Relaxed structures: P63/mmc Mg(0001) on P6/mmm NbAu2(10-10)

3 cells of Mg(0001) on 2 of NbAu2(10-10), with [01-10] along [1-213]; the film is strained by +0.5% and −1.3% in the plane and +0.3% along its normal. The learned potential PET-MAD placed the film on the substrate, for up to three pairs of terminations. DFT then relaxed up to 6 Å on each side of the interface, with the rest of the substrate held and the rest of the film rigid, and the same atoms of each slab alone.

The interface (12 Au, 15 Mg and 6 Nb atoms), relaxed in r2SCAN+rVV10:
33
Lattice="2.7335 4.6504 0 -2.7335 4.6504 0 0 0 38.4" pbc="T T F"
Au -1.362 2.32 7.626
Au -1.362 6.971 7.626
Nb -2.733 4.649 8.999
Nb 0.001 4.649 8.999
Au -1.363 2.323 10.341
Au -1.363 6.974 10.341
Au -1.366 4.649 11.66
Au 1.367 4.649 11.66
Nb 0 2.325 12.996
Nb 0 6.976 12.996
Au -1.36 4.65 14.336
Au 1.36 4.651 14.336
Au 1.363 2.325 15.694
Au 1.363 6.976 15.694
Nb 2.731 4.65 16.862
Nb -0.011 4.651 17.102
Au 1.371 2.351 18.413
Au 1.371 6.95 18.413
Mg 0.001 0.001 19.826
Mg -0.017 3.131 20.549
Mg -0.017 6.173 20.55
Mg 1.768 3.139 23
Mg -1.039 4.652 22.951
Mg 1.768 6.165 23
Mg -0.062 3.102 25.562
Mg 2.671 4.652 25.562
Mg -0.062 6.202 25.562
Mg 1.747 3.1 28.163
Mg -0.987 4.651 28.163
Mg 1.747 6.201 28.163
Mg -0.06 3.1 30.786
Mg 2.673 4.651 30.786
Mg -0.06 6.201 30.786

The strained slab of P63/mmc Mg(0001) alone (15 Mg atoms), relaxed in r2SCAN+rVV10:
15
Lattice="2.7335 4.6504 0 -2.7335 4.6504 0 0 0 24" pbc="T T F"
Mg -0.063 3.098 6.781
Mg 2.671 4.648 6.777
Mg -0.063 6.198 6.782
Mg 1.732 3.102 9.402
Mg -1 4.652 9.402
Mg 1.733 6.202 9.403
Mg -0.063 3.099 11.999
Mg 2.671 4.649 11.999
Mg -0.063 6.199 11.999
Mg 1.746 3.098 14.6
Mg -0.987 4.648 14.6
Mg 1.746 6.198 14.6
Mg -0.061 3.098 17.223
Mg 2.673 4.648 17.223
Mg -0.061 6.198 17.223

The interface (12 Au, 15 Mg and 6 Nb atoms), relaxed in r2SCAN+rVV10:
33
Lattice="2.7335 4.6504 0 -2.7335 4.6504 0 0 0 38.4" pbc="T T F"
Au -1.356 4.651 7.536
Au 1.377 4.651 7.536
Au -1.362 2.325 8.899
Au -1.362 6.975 8.899
Nb -2.729 4.655 10.182
Nb 0.005 4.655 10.182
Au 1.366 2.326 11.573
Au 1.366 6.976 11.573
Au -1.367 4.65 12.863
Au 1.367 4.65 12.863
Nb -0.003 2.325 14.262
Nb -0.001 6.976 14.258
Au 1.365 4.646 15.524
Au -1.369 4.655 15.524
Au 1.367 2.325 17.043
Au 1.366 6.975 17.045
Nb 0 0.005 18.064
Nb -0.001 4.644 18.06
Mg 1.349 2.323 19.88
Mg -1.385 3.902 20.598
Mg 1.348 5.39 20.6
Mg 0.33 0.798 23.146
Mg 0.329 3.847 23.147
Mg 0.276 6.973 23.052
Mg 1.254 2.323 25.729
Mg -1.479 3.873 25.729
Mg 1.255 5.423 25.729
Mg 0.33 0.771 28.331
Mg 0.33 3.872 28.331
Mg 0.33 6.972 28.331
Mg 1.256 2.321 30.953
Mg -1.477 3.872 30.953
Mg 1.256 5.422 30.953

The interface (12 Au, 15 Mg and 6 Nb atoms), relaxed in r2SCAN+rVV10:
33
Lattice="2.7335 4.6504 0 -2.7335 4.6504 0 0 0 36" pbc="T T F"
Nb 0.002 2.332 6.515
Nb 0.002 6.982 6.515
Au -1.368 4.657 7.307
Au 1.366 4.657 7.307
Au -1.364 2.33 8.948
Au 1.37 2.33 8.948
Nb 0.001 0.002 10.253
Nb 0.001 4.652 10.253
Au -1.367 2.325 11.598
Au 1.367 2.325 11.598
Au 1.367 4.65 12.91
Au -1.368 4.65 12.902
Nb -0.001 2.334 14.306
Nb 0 6.964 14.306
Au -1.373 4.65 15.582
Au 1.375 4.649 15.595
Au 1.358 2.315 17.042
Au 1.358 6.984 17.042
Mg -0.003 4.651 18.085
Mg -0.025 1.569 19.224
Mg -0.025 7.736 19.222
Mg 1.645 4.65 21.635
Mg -1.027 3.124 21.75
Mg -1.026 6.177 21.749
Mg -0.109 1.551 24.323
Mg -0.109 4.651 24.323
Mg -0.109 7.751 24.323
Mg -1.033 3.1 26.925
Mg 1.7 4.65 26.925
Mg -1.033 6.2 26.925
Mg -0.107 1.549 29.547
Mg -0.107 4.65 29.547
Mg -0.107 7.75 29.547

The slab of P6/mmm NbAu2(10-10) alone (12 Au and 6 Nb atoms), relaxed in r2SCAN+rVV10:
18
Lattice="2.7335 4.6504 0 -2.7335 4.6504 0 0 0 24" pbc="T T F"
Nb 0.002 2.332 6.819
Nb 0.002 6.982 6.819
Au -1.368 4.657 7.611
Au 1.366 4.657 7.611
Au -1.364 2.33 9.252
Au 1.37 2.33 9.252
Nb 0.001 0.002 10.557
Nb 0.001 4.652 10.557
Au -1.367 2.325 11.902
Au 1.367 2.325 11.902
Au -1.367 4.65 13.268
Au 1.367 4.651 13.267
Nb 0.003 2.327 14.533
Nb -0.003 6.975 14.534
Au -1.367 4.651 16.036
Au 1.366 4.652 16.035
Au 0.001 2.327 17.189
Au 0 6.977 17.19
